Relaxed point defects in MgCd2ZnO4 (Imma)

Each is one defect in a periodic cell, named by the atoms that it adds and removes. Nearby atoms may have rearranged, and its site needn't be the most stable one. Unless it was free, the lattice is the bulk crystal's, which may come from another functional.

O in place of one Mg atom (Cd24Mg11O49Zn12, charge -1, atomic moments summing to 0.9 μB), loosely relaxed in r2SCAN:
96
Lattice="6.3267 0 -8.9749 6.3267 0 8.9749 3.1633 -9.5186 4.4874" pbc="T T T"
Mg 7.898 -4.767 -6.705
O 7.798 -4.768 -4.595
Zn 6.314 -3.161 -4.521
Cd 9.468 -3.165 -4.515
Cd 9.552 -6.414 -4.385
O 4.843 -1.624 -4.366
O 7.782 -1.586 -4.399
O 6.258 -6.502 -2.326
Cd 7.823 -4.71 -2.256
O 6.304 -3.042 -2.333
Mg 7.904 -1.563 -2.268
O 6.303 -0.196 -2.3
Mg 7.933 -7.946 -2.223
Cd 10.934 -4.71 -2.237
O 9.459 -2.988 -2.184
Mg 4.737 -1.593 -2.249
Mg 11.046 -1.561 -2.243
O 3.168 -0.174 -2.204
O 9.495 -0.129 -2.19
O 9.335 -9.499 -2.13
O 9.25 -6.351 -2.119
Cd 12.562 -9.448 -0.098
O 7.971 -7.943 -0.096
Zn 9.497 -6.384 -0.057
O 1.694 -1.599 -0.11
O 4.632 -1.639 -0.133
O 8.04 -1.597 -0.101
O 10.953 -1.581 -0.117
Zn 9.485 -9.502 -0.04
Cd 6.321 -6.34 -0.036
Zn 3.166 -3.155 0.018
Cd 6.32 -3.191 -0.006
Zn 9.48 -3.165 -0.004
Cd 12.644 -3.165 0.021
Cd 6.333 -0.061 -0.005
Zn 9.515 -0.008 0.022
Cd 12.572 -6.401 0.131
O 4.587 -4.782 0.095
O 10.946 -4.753 0.111
O 8.014 -4.729 0.121
O 10.842 -7.943 0.182
Cd 4.723 -7.961 2.149
O 3.129 -3.345 2.146
O 3.365 -0.013 2.112
Cd 7.931 -7.963 2.202
O 3.132 -6.221 2.182
O 9.462 -6.179 2.196
Mg 4.7 -4.79 2.227
Mg 7.92 -4.764 2.22
O 9.486 -3.316 2.172
Cd 11.041 -1.63 2.237
Cd 1.584 -1.48 2.234
Cd 14.238 -7.955 2.264
O 6.334 -6.183 2.254
Mg 11.055 -4.771 2.259
O 6.318 -3.339 2.322
O 12.659 -3.327 2.32
Cd 4.776 -1.678 2.25
Cd 7.913 -1.615 2.251
Cd 11.04 -7.955 2.36
O 12.655 -6.208 2.372
O 4.951 -7.918 4.345
Zn 6.32 -6.365 4.264
O 4.865 -4.78 4.392
O 7.778 -4.764 4.369
O 11.18 -4.763 4.391
Zn 6.329 -9.475 4.513
O 7.865 -7.992 4.509
Cd 9.48 -6.351 4.492
Zn 12.676 -6.349 4.515
Zn 6.313 -3.206 4.51
Cd 9.481 -3.182 4.484
Zn 6.294 -0.053 4.496
Cd 9.479 -0.034 4.471
Cd 3.233 -9.462 4.57
O 11.195 -7.951 4.619
O 14.124 -7.943 4.608
O 4.846 -1.597 4.604
O 7.764 -1.62 4.605
O 6.72 -6.587 6.286
O 12.619 -9.386 6.664
Mg 8.015 -8.101 6.721
Mg 11.078 -7.951 6.733
Cd 11.053 -4.773 6.727
Cd 7.95 -4.705 6.744
O 6.302 -3.096 6.668
Mg 7.897 -1.571 6.745
O 6.306 -0.171 6.673
O 9.553 -9.417 6.809
O 9.471 -6.505 6.8
O 9.476 -3.042 6.813
O 5.554 -6.779 6.984
O 7.986 -7.936 8.844
O 10.917 -7.95 8.86
Zn 9.446 -6.363 8.973
O 7.961 -4.825 9.046

O in place of one Mg atom (Cd24Mg11O49Zn12, charge -3, atomic moments summing to 0.9 μB), loosely relaxed in r2SCAN:
96
Lattice="6.3267 0 -8.9749 6.3267 0 8.9749 3.1633 -9.5186 4.4874" pbc="T T T"
Mg 7.879 -4.745 -6.689
Cd 7.908 -1.54 -6.699
O 7.771 -4.777 -4.559
Cd 9.495 -9.463 -4.472
Cd 9.463 -6.371 -4.497
Zn 6.329 -3.211 -4.463
Cd 9.466 -3.202 -4.456
Cd 9.476 -0.012 -4.485
O 7.781 -1.666 -4.371
O 4.858 -1.626 -4.363
Zn 6.25 -0.056 -4.369
O 6.284 -6.508 -2.295
O 9.25 -6.498 -2.317
O 6.305 -3.063 -2.303
O 6.307 -0.238 -2.288
O 9.412 -9.408 -2.164
Mg 7.8 -7.934 -2.229
Cd 4.733 -4.764 -2.214
Cd 7.88 -4.778 -2.155
Mg 4.705 -1.58 -2.202
Mg 7.893 -1.593 -2.237
Mg 11.041 -1.573 -2.209
O 3.123 -0.183 -2.185
O 9.46 -0.134 -2.158
Cd 10.921 -4.747 -2.128
O 9.463 -3.014 -2.135
Zn 10.628 -7.879 -1.854
O 7.881 -8.095 -0.12
O 4.572 -1.663 -0.096
O 1.672 -1.57 -0.078
O 8.038 -1.578 -0.089
O 10.957 -1.517 -0.093
Cd 6.411 -6.341 0.006
Zn 3.139 -3.173 0.048
Cd 6.264 -3.148 0.015
Cd 12.652 -3.119 0.045
Cd 6.362 -0.06 0.014
Zn 9.474 0 -0.011
O 10.89 -8.199 0.116
O 4.599 -4.788 0.131
Zn 9.462 -3.225 0.05
Cd 12.505 -6.328 0.202
O 7.899 -4.614 0.163
O 11.005 -4.559 0.215
Cd 7.975 -7.886 2.129
Cd 4.748 -7.942 2.18
O 3.126 -6.205 2.188
Mg 4.709 -4.743 2.232
Mg 7.937 -4.738 2.234
O 3.119 -3.328 2.194
O 9.479 -3.246 2.181
Cd 11.045 -1.594 2.24
Cd 10.952 -7.89 2.321
Cd 14.189 -7.934 2.256
O 6.308 -6.153 2.313
Mg 10.997 -4.752 2.291
O 6.24 -3.259 2.33
Cd 4.725 -1.599 2.26
Cd 7.872 -1.61 2.272
O 12.635 -6.18 2.387
O 9.468 -6.145 2.406
O 12.662 -3.275 2.378
O 7.888 -8.186 4.335
Zn 6.178 -6.316 4.321
O 7.814 -4.503 4.262
O 4.871 -7.935 4.422
O 4.823 -4.74 4.398
O 11.19 -4.749 4.437
Zn 6.329 -9.464 4.481
Zn 12.598 -6.348 4.535
Zn 6.303 -3.181 4.524
Cd 9.505 -3.152 4.514
Cd 9.421 -0.056 4.489
O 14.051 -7.958 4.572
O 11.172 -7.92 4.613
Cd 9.293 -6.335 4.614
O 4.822 -1.59 4.628
O 7.725 -1.536 4.617
O 7.197 -6.421 5.901
O 6.404 -9.451 6.637
O 12.6 -9.404 6.643
O 6.281 -3.007 6.678
O 6.282 -0.131 6.671
O 9.493 -9.38 6.845
Mg 7.919 -8 6.786
Mg 11.064 -7.932 6.75
Cd 7.88 -4.65 6.814
O 9.454 -3.025 6.836
Mg 7.872 -1.558 6.75
O 9.617 -6.499 6.876
O 5.66 -6.581 7.159
O 8.013 -7.921 8.892
O 10.941 -7.918 8.904
Zn 9.45 -9.515 9
Zn 9.476 -6.344 8.971
O 8.011 -4.762 9.113

O in place of one Mg atom (Cd24Mg11O49Zn12, charge +1, atomic moments summing to 0.9 μB), loosely relaxed in r2SCAN:
96
Lattice="6.3267 0 -8.9749 6.3267 0 8.9749 3.1633 -9.5186 4.4874" pbc="T T T"
O 7.826 -4.781 -4.554
Zn 6.324 -3.152 -4.493
O 4.9 -1.551 -4.456
O 7.763 -1.555 -4.402
Mg 7.725 -7.938 -2.262
O 6.364 -6.455 -2.324
Cd 7.864 -4.696 -2.262
O 6.315 -3.014 -2.335
O 9.549 -9.096 -2.174
O 10.406 -7.937 -2.186
O 9.55 -6.779 -2.167
O 9.503 -3.093 -2.17
Mg 4.724 -1.587 -2.207
Mg 7.909 -1.576 -2.231
O 3.174 -0.163 -2.2
O 6.3 -0.158 -2.242
O 9.5 -0.172 -2.164
Cd 12.594 -9.472 -0.066
O 8.024 -7.939 -0.115
Cd 12.595 -6.4 -0.065
O 1.675 -1.558 -0.085
O 4.613 -1.622 -0.112
O 8.041 -1.62 -0.101
O 10.984 -1.574 -0.067
Cd 6.317 -6.342 0.001
O 8.058 -4.812 0.03
Zn 3.169 -3.17 0.012
Cd 6.321 -3.182 -0.005
Zn 9.482 -3.212 -0.016
Cd 6.297 -0.023 0.045
Zn 9.492 -0.037 -0.013
O 4.628 -4.761 0.081
O 10.931 -4.795 0.085
Zn 9.476 -9.5 0.18
O 10.859 -7.935 0.215
Zn 9.478 -6.372 0.178
Cd 4.754 -7.935 2.132
O 3.148 -6.222 2.117
O 9.479 -3.344 2.149
O 9.463 -6.197 2.244
Mg 4.743 -4.776 2.229
O 3.156 -3.349 2.173
Cd 11.027 -1.661 2.226
Cd 1.637 -1.566 2.235
Cd 4.781 -1.635 2.248
Cd 7.9 -1.608 2.242
Cd 7.866 -7.936 2.293
O 6.337 -6.19 2.286
O 12.665 -6.183 2.323
Mg 7.886 -4.768 2.282
Mg 11.075 -4.78 2.256
O 6.325 -3.335 2.301
O 12.668 -3.26 2.324
Cd 11.09 -7.936 2.392
O 4.889 -7.932 4.336
Cd 3.192 -6.378 4.408
O 4.835 -4.788 4.402
O 7.778 -4.728 4.376
O 11.203 -4.742 4.388
Zn 6.296 -9.486 4.546
Zn 6.293 -6.373 4.547
Cd 9.461 -6.33 4.531
Zn 12.658 -6.322 4.475
Cd 3.171 -3.156 4.472
Zn 6.333 -3.174 4.504
Cd 9.487 -3.174 4.482
Zn 6.3 -0.009 4.458
Cd 9.482 -0.015 4.488
O 7.791 -7.932 4.604
O 11.213 -7.938 4.634
O 14.134 -7.933 4.601
O 4.857 -1.599 4.592
O 7.792 -1.593 4.569
O 6.448 -9.516 6.633
O 12.691 -9.422 6.649
O 6.448 -6.354 6.634
O 6.312 -0.132 6.606
Mg 7.837 -7.935 6.72
Mg 11.027 -7.937 6.736
Cd 4.799 -4.785 6.722
Cd 7.945 -4.717 6.736
Cd 11.062 -4.749 6.729
O 6.32 -3.003 6.664
Mg 4.755 -1.585 6.699
Mg 7.907 -1.578 6.717
O 9.528 -9.389 6.812
O 9.526 -6.485 6.81
O 9.489 -3.018 6.787
O 8.003 -7.936 8.847
O 10.958 -7.935 8.835
Zn 9.46 -6.34 8.943
Cd 6.334 -3.192 8.962
O 8.018 -4.75 9.079
Cd 7.884 -7.937 11.177
Mg 7.919 -4.769 11.188
Cd 9.516 -9.492 13.382

O in place of one Cd atom (Cd23Mg12O49Zn12, charge +2), loosely relaxed in r2SCAN:
96
Lattice="6.3267 0 -8.9749 6.3267 0 8.9749 3.1633 -9.5186 4.4874" pbc="T T T"
O 7.781 -4.739 -4.603
Cd 9.487 -3.188 -4.483
Zn 6.335 -3.148 -4.492
O 4.89 -1.564 -4.435
O 7.758 -1.548 -4.424
Zn 6.321 -0.01 -4.313
O 9.576 -9.354 -4.026
O 9.492 -9.292 -2.641
Mg 7.829 -7.87 -2.302
O 6.3 -6.458 -2.287
Cd 7.906 -4.76 -2.273
O 6.32 -3.031 -2.329
O 6.325 -0.142 -2.275
O 9.487 -6.51 -2.21
O 9.468 -3.037 -2.185
Mg 4.74 -1.589 -2.224
Mg 7.912 -1.588 -2.226
O 3.171 -0.143 -2.166
O 9.484 -0.137 -2.161
O 8.068 -7.998 -0.186
O 10.903 -7.995 -0.172
O 1.851 -1.697 -0.094
O 10.828 -1.683 -0.093
O 4.646 -1.585 -0.089
O 8.005 -1.59 -0.089
Cd 6.33 -6.359 0.011
Zn 9.499 -6.385 -0.026
Cd 12.653 -6.339 0.015
Zn 3.182 -3.21 0.019
Cd 6.328 -3.184 -0.001
Zn 9.476 -3.21 -0.026
Zn 3.114 -0.018 0.006
Cd 6.328 -0.004 0.03
Zn 9.558 -0.004 -0.006
O 8.05 -4.764 0.079
O 10.953 -4.776 0.087
O 4.586 -4.724 0.104
O 9.483 -6.249 2.148
Cd 7.889 -7.942 2.247
Cd 11.091 -7.935 2.249
O 3.165 -6.224 2.171
Mg 7.903 -4.775 2.232
Mg 11.06 -4.768 2.207
O 9.477 -3.358 2.195
O 3.173 -3.336 2.196
Cd 1.609 -1.607 2.22
Cd 4.751 -1.596 2.248
Cd 7.903 -1.595 2.239
Cd 11.04 -1.603 2.207
Cd 4.691 -8.005 2.296
O 6.328 -6.223 2.279
O 12.637 -6.193 2.302
Mg 4.743 -4.776 2.259
O 6.329 -3.329 2.313
O 12.642 -3.26 2.309
O 4.872 -4.787 4.394
O 7.756 -4.821 4.382
O 11.206 -4.788 4.367
Cd 3.158 -6.428 4.47
Cd 9.485 -6.356 4.486
Zn 6.364 -6.307 4.487
Zn 12.609 -6.299 4.452
Zn 6.319 -3.159 4.487
Cd 9.499 -3.193 4.487
Cd 3.174 0 4.49
Zn 6.323 -0.001 4.485
Cd 9.48 -0.002 4.483
O 7.799 -7.946 4.607
O 11.165 -7.936 4.608
O 5.03 -7.799 4.589
O 13.942 -7.772 4.579
O 4.838 -1.63 4.574
O 7.832 -1.646 4.564
O 6.334 -0.158 6.511
O 6.292 -9.387 6.647
O 12.688 -9.388 6.633
Mg 4.824 -7.866 6.698
Mg 11.054 -7.928 6.747
O 6.345 -6.466 6.677
Cd 11.064 -4.757 6.735
Cd 4.746 -4.741 6.73
O 6.332 -3.027 6.665
Mg 7.885 -1.561 6.747
Mg 7.918 -7.924 6.754
O 9.486 -6.475 6.808
Cd 7.909 -4.741 6.762
O 9.505 -3.038 6.774
Mg 4.776 -1.559 6.754
O 9.491 -9.382 6.863
O 8.006 -7.903 8.882
O 10.984 -7.907 8.872
Zn 9.483 -6.367 8.981
Cd 6.327 -3.059 8.972
O 8.013 -4.744 9.089
Mg 7.912 -4.772 11.21
Cd 7.968 -8.002 11.28

O in place of one Cd atom (Cd23Mg12O49Zn12, charge -2), loosely relaxed in r2SCAN:
96
Lattice="6.3267 0 -8.9749 6.3267 0 8.9749 3.1633 -9.5186 4.4874" pbc="T T T"
Mg 7.91 -4.726 -6.724
O 7.789 -4.758 -4.589
Zn 6.337 -3.152 -4.502
Cd 9.473 -3.204 -4.507
Zn 6.331 0 -4.494
Cd 9.49 -0.018 -4.48
O 4.864 -1.596 -4.393
O 7.793 -1.594 -4.391
Mg 7.935 -7.956 -2.257
Mg 11.054 -7.96 -2.263
Cd 7.911 -4.782 -2.268
Cd 11.062 -4.797 -2.252
O 6.331 -3.034 -2.323
O 6.328 -0.142 -2.345
O 6.284 -6.461 -2.236
O 9.488 -6.49 -2.157
Cd 4.742 -4.756 -2.229
O 9.464 -3.054 -2.2
Mg 4.757 -1.589 -2.247
Mg 7.909 -1.594 -2.247
Mg 11.021 -1.647 -2.2
O 9.494 -0.151 -2.17
O 3.158 -0.15 -2.175
O 9.491 -9.362 -2.051
O 8.01 -7.91 -0.069
O 10.974 -7.914 -0.067
O 1.817 -1.686 -0.116
O 10.836 -1.685 -0.105
O 4.659 -1.582 -0.117
O 7.998 -1.581 -0.11
Zn 9.498 -6.357 0.003
Cd 6.321 -6.341 0.02
Cd 12.652 -6.322 0.012
Zn 3.178 -3.182 0.031
Cd 6.332 -3.177 -0.003
Zn 9.483 -3.194 -0.003
Cd 6.331 -0.01 0.006
O 10.955 -4.76 0.097
O 4.615 -4.738 0.115
O 8.041 -4.745 0.097
O 9.489 -6.203 2.171
O 3.161 -6.141 2.169
Mg 7.913 -4.757 2.245
Mg 11.076 -4.742 2.223
O 3.151 -3.282 2.178
O 9.5 -3.326 2.186
Cd 4.731 -1.589 2.222
Cd 7.932 -1.596 2.217
Cd 1.526 -1.514 2.158
Cd 11.13 -1.517 2.158
Cd 4.787 -7.884 2.322
Cd 7.908 -7.938 2.266
Cd 11.069 -7.937 2.264
Cd 14.165 -7.86 2.306
O 6.345 -6.179 2.292
O 12.625 -6.176 2.306
Mg 4.732 -4.744 2.27
O 6.329 -3.316 2.312
O 12.649 -3.302 2.322
O 4.847 -4.767 4.388
O 7.787 -4.79 4.389
O 11.199 -4.78 4.391
Zn 6.188 -9.504 4.489
Zn 12.802 -9.502 4.48
Cd 3.158 -6.531 4.471
Zn 6.348 -6.31 4.52
Cd 9.491 -6.346 4.503
Zn 12.628 -6.31 4.512
Zn 6.318 -3.168 4.49
Cd 9.512 -3.184 4.462
O 4.838 -1.637 4.548
O 7.815 -1.647 4.545
Cd 9.487 -0.014 4.498
O 7.833 -7.948 4.598
O 11.149 -7.935 4.603
O 5.026 -7.804 4.663
O 13.951 -7.798 4.678
O 6.346 -0.525 6.411
O 6.339 -9.376 6.678
O 12.645 -9.372 6.687
Mg 7.9 -7.936 6.741
Mg 11.079 -7.93 6.742
O 6.367 -6.492 6.719
O 6.326 -3.14 6.652
O 9.494 -9.377 6.839
O 9.494 -6.5 6.845
Cd 7.924 -4.776 6.761
O 9.52 -3.056 6.762
Mg 7.974 -1.654 6.777
Zn 9.483 -9.515 8.918
O 8.033 -7.952 8.927
O 10.942 -7.949 8.934
Zn 9.477 -6.352 9.029
Cd 6.324 -3.051 8.966
O 8.013 -4.754 9.093
O 9.449 -9.102 12.067

O in place of one Cd atom (Cd23Mg12O49Zn12, charge -4), loosely relaxed in r2SCAN:
96
Lattice="6.3267 0 -8.9749 6.3267 0 8.9749 3.1633 -9.5186 4.4874" pbc="T T T"
Cd 7.793 -1.444 -6.89
O 7.827 -4.818 -4.6
Zn 6.341 -3.146 -4.565
Cd 9.493 -6.488 -4.476
O 4.855 -1.594 -4.425
O 7.807 -1.597 -4.424
Zn 6.327 -0.029 -4.391
O 6.326 -3.036 -2.379
O 6.325 -0.125 -2.38
O 6.304 -6.462 -2.273
Cd 7.895 -4.768 -2.286
O 9.424 -3.08 -2.308
Mg 4.728 -1.603 -2.26
Mg 7.925 -1.6 -2.256
Mg 7.951 -7.932 -2.238
Mg 11.029 -7.928 -2.239
O 9.496 -6.415 -2.166
Cd 11.07 -4.718 -2.234
Mg 11.066 -1.558 -2.218
O 3.191 -0.12 -2.249
O 9.456 -0.123 -2.246
O 9.486 -9.121 -1.736
O 2.143 -1.772 -0.318
O 10.514 -1.737 -0.277
O 4.761 -1.563 -0.136
O 7.88 -1.554 -0.133
Cd 6.351 -9.506 -0.03
Cd 12.629 -9.503 -0.029
O 7.945 -7.781 -0.006
O 11.042 -7.792 -0.02
Zn 9.504 -6.367 0.003
Cd 6.279 -6.32 0.029
Zn 3.223 -3.268 0.047
Zn 9.43 -3.259 0.008
Cd 6.325 -3.177 -0.025
Zn 3.009 -0.032 -0.004
Zn 9.607 -0.013 -0.008
O 4.613 -4.747 0.106
O 8.026 -4.726 0.106
O 10.981 -4.736 0.101
O 12.678 -0.895 0.61
Cd 11.2 -1.422 2.063
O 3.175 -6.214 2.169
O 9.488 -6.182 2.185
Mg 11.101 -4.734 2.223
O 3.179 -3.325 2.178
O 9.48 -3.317 2.18
Cd 4.718 -1.577 2.195
Cd 7.934 -1.574 2.191
Cd 4.683 -8.018 2.337
Cd 14.288 -8.016 2.336
Cd 7.882 -7.908 2.273
Cd 11.092 -7.911 2.265
O 6.305 -6.185 2.319
O 12.688 -6.243 2.322
Mg 4.742 -4.775 2.285
Mg 7.899 -4.754 2.253
Mg 14.226 -4.758 2.252
O 6.323 -3.314 2.318
O 12.663 -3.407 2.378
O 4.854 -4.763 4.391
O 7.775 -4.768 4.383
O 11.205 -4.82 4.368
Cd 3.14 -3.181 4.429
Cd 9.521 -3.153 4.404
Cd 9.482 -9.478 4.477
Zn 6.326 -6.317 4.512
Cd 9.487 -6.328 4.495
Zn 12.661 -6.343 4.469
Zn 6.318 -3.151 4.472
O 4.848 -1.603 4.538
O 7.798 -1.598 4.537
Zn 6.313 -0.006 4.468
O 7.813 -7.921 4.593
O 11.169 -7.937 4.604
O 14.001 -7.856 4.62
O 4.985 -7.84 4.603
O 6.32 -0.153 6.498
O 9.56 -3.104 6.629
O 6.325 -3.018 6.625
O 6.342 -9.34 6.659
O 12.633 -9.341 6.681
Mg 7.898 -7.913 6.736
Mg 11.071 -7.924 6.741
O 6.354 -6.441 6.673
Cd 11.083 -4.764 6.696
Mg 7.896 -1.56 6.737
O 9.487 -9.368 6.832
O 9.486 -6.486 6.812
Cd 7.916 -4.708 6.75
O 8.019 -7.921 8.871
O 10.944 -7.91 8.884
Zn 9.464 -6.391 9
Cd 6.362 -6.286 8.994
Cd 6.328 -2.932 8.967
O 8.028 -4.771 9.079

O in place of one Cd atom (Cd23Mg12O49Zn12, charge -1, atomic moments summing to 0.9 μB), loosely relaxed in r2SCAN:
96
Lattice="6.3267 0 -8.9749 6.3267 0 8.9749 3.1633 -9.5186 4.4874" pbc="T T T"
Mg 7.906 -4.729 -6.724
O 7.795 -4.764 -4.591
Zn 6.336 -3.15 -4.501
Cd 3.169 -0.012 -4.483
Zn 6.327 -0.003 -4.497
Cd 9.486 -0.013 -4.484
O 4.855 -1.6 -4.394
O 7.798 -1.593 -4.394
O 6.327 -0.142 -2.352
Mg 7.94 -7.962 -2.261
Mg 11.046 -7.966 -2.263
O 6.299 -6.478 -2.269
Cd 7.91 -4.778 -2.264
O 6.328 -3.043 -2.327
Mg 4.76 -1.593 -2.251
O 9.487 -6.493 -2.168
Cd 4.744 -4.759 -2.231
Cd 11.061 -4.792 -2.246
O 9.457 -3.056 -2.203
Mg 10.997 -1.671 -2.191
Mg 7.901 -1.596 -2.249
O 3.144 -0.144 -2.175
O 9.51 -0.141 -2.169
O 9.49 -9.361 -2.055
O 8.006 -7.902 -0.072
O 10.976 -7.908 -0.073
O 1.821 -1.691 -0.117
O 10.834 -1.684 -0.105
O 4.659 -1.589 -0.119
O 7.998 -1.579 -0.11
Zn 9.497 -6.357 0.004
Cd 6.327 -6.338 0.008
Cd 12.65 -6.325 0.006
Zn 3.18 -3.189 0.034
Cd 6.332 -3.175 -0.004
Zn 9.481 -3.194 0.002
Cd 12.65 -3.054 -0.001
Zn 3.063 -0.005 -0.009
Cd 6.328 -0.009 0
Zn 9.602 -0.001 -0.008
O 10.956 -4.76 0.098
O 4.619 -4.749 0.113
O 8.041 -4.742 0.097
O 3.163 -6.175 2.174
O 9.488 -6.203 2.173
Mg 7.914 -4.756 2.244
Mg 11.072 -4.741 2.226
O 3.161 -3.294 2.177
O 9.492 -3.321 2.198
Cd 4.732 -1.589 2.228
Cd 7.929 -1.593 2.228
Cd 1.524 -1.517 2.157
Cd 11.129 -1.52 2.161
Cd 4.814 -7.863 2.298
Cd 7.915 -7.936 2.26
Cd 11.064 -7.936 2.259
Cd 14.159 -7.856 2.292
O 6.348 -6.172 2.296
O 12.625 -6.177 2.312
Mg 4.738 -4.742 2.267
O 6.33 -3.304 2.321
O 12.65 -3.303 2.325
O 4.846 -4.762 4.389
O 7.777 -4.788 4.396
O 11.201 -4.783 4.392
Cd 3.162 -6.482 4.483
Zn 6.351 -6.31 4.522
Cd 9.489 -6.346 4.501
Zn 12.614 -6.307 4.511
Cd 3.149 -3.191 4.468
Zn 6.319 -3.168 4.495
Cd 9.505 -3.18 4.466
O 7.825 -7.943 4.591
O 11.158 -7.936 4.597
O 5.015 -7.818 4.625
O 13.961 -7.807 4.632
O 4.862 -1.609 4.586
O 7.798 -1.619 4.589
O 6.327 -0.469 6.493
O 6.338 -9.38 6.665
O 12.645 -9.372 6.675
Mg 7.902 -7.941 6.733
Mg 11.075 -7.936 6.733
O 6.351 -6.502 6.694
O 6.326 -3.122 6.66
O 9.492 -9.381 6.828
O 9.492 -6.498 6.842
Cd 7.919 -4.777 6.763
O 9.521 -3.065 6.761
Mg 7.982 -1.671 6.782
Zn 9.491 -9.513 8.902
O 8.038 -7.955 8.935
O 10.943 -7.95 8.937
Zn 9.481 -6.354 9.017
O 8.012 -4.768 9.092
O 9.48 -9.117 12.153

O in place of one Cd atom (Cd23Mg12O49Zn12, charge -3, atomic moments summing to 0.9 μB), loosely relaxed in r2SCAN:
96
Lattice="6.3267 0 -8.9749 6.3267 0 8.9749 3.1633 -9.5186 4.4874" pbc="T T T"
O 6.854 -0.592 -8.13
Cd 7.951 -1.667 -6.635
O 7.803 -4.764 -4.608
Cd 9.485 -6.464 -4.492
Zn 6.307 -3.167 -4.518
O 4.874 -1.601 -4.413
O 7.809 -1.594 -4.369
O 6.316 -0.134 -2.35
Mg 10.924 -8.054 -2.324
Mg 7.857 -7.882 -2.267
O 6.3 -6.463 -2.282
Cd 7.905 -4.758 -2.267
O 6.339 -3.037 -2.345
Mg 4.712 -1.6 -2.254
O 9.473 -6.439 -2.184
O 9.461 -3.045 -2.209
Mg 7.917 -1.587 -2.241
Mg 11.082 -1.561 -2.225
O 3.157 -0.144 -2.239
O 9.473 -0.138 -2.202
O 9.292 -9.165 -1.791
O 1.965 -1.874 -0.42
O 10.769 -1.674 -0.159
O 10.983 -7.881 -0.058
O 4.687 -1.616 -0.129
O 7.964 -1.536 -0.126
Cd 6.367 -9.501 -0.036
O 7.953 -7.792 0.03
Zn 9.492 -6.361 0.004
Cd 6.285 -6.318 0.032
Zn 3.229 -3.266 0.001
Cd 6.341 -3.166 -0.018
Zn 9.5 -3.2 -0.007
Zn 2.73 -0.109 0.038
Zn 9.561 0 -0.019
Zn 9.473 -9.514 0.097
O 4.617 -4.747 0.106
O 8.037 -4.708 0.092
O 10.975 -4.742 0.087
Cd 11.237 -1.414 2.077
O 3.164 -6.214 2.165
O 9.497 -6.176 2.171
Mg 14.22 -4.79 2.226
Mg 7.91 -4.748 2.234
Mg 11.09 -4.735 2.194
O 3.177 -3.337 2.18
O 9.503 -3.294 2.15
Cd 4.739 -1.568 2.195
Cd 7.938 -1.571 2.198
Cd 4.694 -8.002 2.297
Cd 14.286 -8.009 2.322
Cd 7.852 -7.918 2.312
Cd 11.072 -7.915 2.261
O 6.31 -6.168 2.312
O 12.674 -6.236 2.294
Mg 4.746 -4.775 2.271
O 12.645 -3.354 2.317
O 6.324 -3.299 2.305
O 11.227 -4.799 4.349
Zn 12.645 -6.346 4.445
O 4.845 -4.755 4.385
O 7.777 -4.738 4.369
Cd 9.526 -3.155 4.388
Cd 9.439 -9.497 4.479
Zn 6.344 -6.314 4.512
Cd 9.496 -6.307 4.493
Cd 3.173 -3.207 4.5
Zn 6.315 -3.161 4.459
O 4.824 -1.602 4.532
O 7.793 -1.596 4.523
O 7.857 -7.864 4.598
O 11.159 -7.941 4.591
O 4.988 -7.803 4.563
O 14.001 -7.85 4.603
O 6.317 -0.16 6.51
O 6.314 -9.361 6.631
O 9.575 -3.116 6.615
O 6.3 -3.024 6.613
Mg 7.884 -1.582 6.627
O 12.621 -9.347 6.659
Mg 7.875 -7.911 6.707
Mg 11.048 -7.93 6.731
O 6.364 -6.44 6.665
Cd 4.76 -4.761 6.743
Cd 11.085 -4.773 6.701
O 9.476 -9.373 6.822
O 9.493 -6.482 6.818
Cd 7.914 -4.707 6.751
O 8.012 -7.925 8.864
O 10.944 -7.921 8.876
Cd 6.324 -9.486 8.965
Zn 9.479 -9.515 8.953
Zn 9.462 -6.377 8.977
Cd 6.328 -6.314 8.962
Cd 6.372 -2.905 8.974
O 8.025 -4.782 9.082
